Relaxed structures: F-43m ScNiBi(110) on I-42d CuAlTe2(110)

2 cells of ScNiBi(110) on 1 of CuAlTe2(110), with [1-1-2] along [1-11]; the film is strained by −2.9% and −3.5% in the plane and +2.5% along its normal. The learned potential PET-MAD placed the film on the substrate, for up to three pairs of terminations. DFT then relaxed up to 6 Å on each side of the interface, with the rest of the substrate held and the rest of the film rigid, and the same atoms of each slab alone.

The interface (9 Al, 22 Bi, 9 Cu, 22 Ni, 22 Sc and 18 Te atoms), relaxed in r2SCAN+rVV10:
102
Lattice="7.3394 0 0 -2.4061 6.9338 0 0 0 56" pbc="T T F"
Te -0.092 2.566 6.981
Te 2.344 6.087 7.323
Cu 6.935 0.307 8.023
Al 1.873 3.648 8.115
Cu -0.842 3.397 9.275
Al 3.651 0.074 9.487
Te 3.84 2.682 9.512
Te -1.187 5.999 9.496
Te 0.058 2.599 11.575
Cu 2.492 3.472 11.557
Te 2.444 6.05 11.646
Al 4.923 6.899 11.618
Cu 3.67 0 13.734
Te 3.663 2.569 13.696
Al -1.203 3.467 13.734
Te -1.166 6.098 13.772
Te 2.504 6.098 15.824
Cu 0 0 15.862
Te -0.007 2.569 15.899
Al 2.467 3.467 15.862
Al 3.67 0 17.989
Te 3.707 2.631 18.027
Cu -1.203 3.467 17.989
Te -1.21 6.036 17.951
Te 0.098 2.614 20.03
Al 4.908 6.929 20.087
Cu 2.525 3.503 20.157
Te 2.426 6.071 20.169
Al 6.081 3.338 22.134
Cu 3.613 0.106 22.206
Te -1.193 6.024 22.219
Te 3.591 2.671 22.348
Cu 4.643 6.624 24.187
Te -0.176 2.357 24.331
Te 2.1 5.913 24.337
Al 4.129 4.104 24.666
Ni 5.737 3.248 26.302
Sc 0.995 4.066 26.404
Bi -1.454 5.883 26.423
Sc 5.809 0.623 26.483
Bi 3.243 2.244 26.451
Ni 1.042 6.6 26.533
Bi -0.326 2.382 28.647
Sc 4.599 4.076 28.629
Sc 2.152 0.596 28.722
Ni 2.145 3.209 28.692
Bi 2.16 5.812 28.723
Ni 4.625 6.688 28.665
Sc 5.805 0.625 30.912
Bi 3.343 2.372 30.916
Ni 5.821 3.213 30.89
Sc 0.922 4.079 30.92
Bi -1.538 5.83 30.911
Ni 0.949 6.68 30.926
Sc 2.13 0.618 33.143
Bi -0.329 2.367 33.144
Ni 2.15 3.216 33.141
Sc 4.597 4.085 33.143
Bi 2.138 5.834 33.144
Ni 4.617 6.683 33.141
Sc 5.8 0.618 35.387
Bi 3.341 2.367 35.388
Ni 5.819 3.216 35.385
Sc 0.927 4.085 35.387
Bi -1.532 5.834 35.388
Ni 0.947 6.683 35.385
Sc 2.13 0.618 37.632
Bi -0.329 2.367 37.633
Ni 2.15 3.216 37.63
Sc 4.597 4.085 37.632
Bi 2.138 5.834 37.633
Ni 4.617 6.683 37.63
Sc 5.8 0.618 39.876
Bi 3.341 2.367 39.877
Ni 5.819 3.216 39.874
Sc 0.927 4.085 39.876
Bi -1.532 5.834 39.877
Ni 0.947 6.683 39.874
Sc 2.13 0.618 42.12
Bi -0.329 2.367 42.121
Ni 2.15 3.216 42.118
Sc 4.597 4.085 42.12
Bi 2.138 5.834 42.121
Ni 4.617 6.683 42.118
Sc 5.797 0.619 44.339
Ni 5.815 3.219 44.333
Sc 0.924 4.086 44.339
Ni 0.942 6.686 44.333
Bi 3.341 2.368 44.357
Bi -1.532 5.835 44.357
Bi -0.315 2.356 46.544
Bi 2.151 5.823 46.544
Sc 2.128 0.617 46.633
Ni 2.154 3.212 46.585
Sc 4.595 4.084 46.633
Ni 4.621 6.679 46.585
Ni 5.732 3.274 48.627
Ni 0.859 6.741 48.627
Sc 5.718 0.674 48.707
Sc 0.845 4.141 48.707
Bi 3.276 2.411 49.023
Bi -1.597 5.878 49.023

The strained slab of F-43m ScNiBi(110) alone (22 Bi, 22 Ni and 22 Sc atoms), relaxed in r2SCAN+rVV10:
66
Lattice="7.3394 0 0 -2.4061 6.9338 0 0 0 35.84" pbc="T T F"
Bi 3.212 2.465 6.49
Bi -1.661 5.931 6.49
Sc 5.668 0.717 6.867
Ni 5.709 3.299 6.926
Sc 0.795 4.184 6.867
Ni 0.836 6.766 6.926
Sc 2.127 0.625 8.924
Sc 4.594 4.092 8.924
Bi -0.321 2.367 9.001
Ni 2.118 3.243 8.959
Bi 2.146 5.834 9.001
Ni 4.584 6.71 8.959
Sc 5.786 0.633 11.211
Bi 3.327 2.382 11.186
Ni 5.809 3.228 11.211
Sc 0.914 4.1 11.211
Bi -1.545 5.849 11.186
Ni 0.936 6.695 11.211
Sc 2.123 0.628 13.432
Bi -0.336 2.378 13.432
Ni 2.143 3.226 13.43
Sc 4.59 4.095 13.432
Bi 2.131 5.845 13.432
Ni 4.61 6.693 13.43
Sc 5.793 0.628 15.676
Bi 3.334 2.378 15.677
Ni 5.813 3.226 15.674
Sc 0.92 4.095 15.676
Bi -1.539 5.845 15.677
Ni 0.94 6.693 15.674
Sc 2.123 0.628 17.92
Bi -0.336 2.378 17.921
Ni 2.143 3.226 17.918
Sc 4.59 4.095 17.92
Bi 2.131 5.845 17.921
Ni 4.61 6.693 17.918
Sc 5.793 0.628 20.164
Bi 3.334 2.378 20.165
Ni 5.813 3.226 20.162
Sc 0.92 4.095 20.164
Bi -1.539 5.845 20.165
Ni 0.94 6.693 20.162
Sc 2.123 0.628 22.408
Bi -0.336 2.378 22.409
Ni 2.143 3.226 22.406
Sc 4.59 4.095 22.408
Bi 2.131 5.845 22.409
Ni 4.61 6.693 22.406
Sc 5.79 0.629 24.627
Bi 3.334 2.378 24.645
Ni 5.808 3.23 24.622
Sc 0.918 4.096 24.627
Bi -1.539 5.845 24.645
Ni 0.935 6.697 24.622
Bi -0.322 2.366 26.832
Bi 2.145 5.833 26.832
Sc 2.121 0.627 26.921
Ni 2.147 3.222 26.873
Sc 4.588 4.094 26.921
Ni 4.614 6.689 26.873
Ni 5.725 3.285 28.916
Ni 0.853 6.752 28.916
Sc 5.711 0.684 28.995
Sc 0.838 4.151 28.995
Bi 3.269 2.421 29.312
Bi -1.604 5.888 29.312
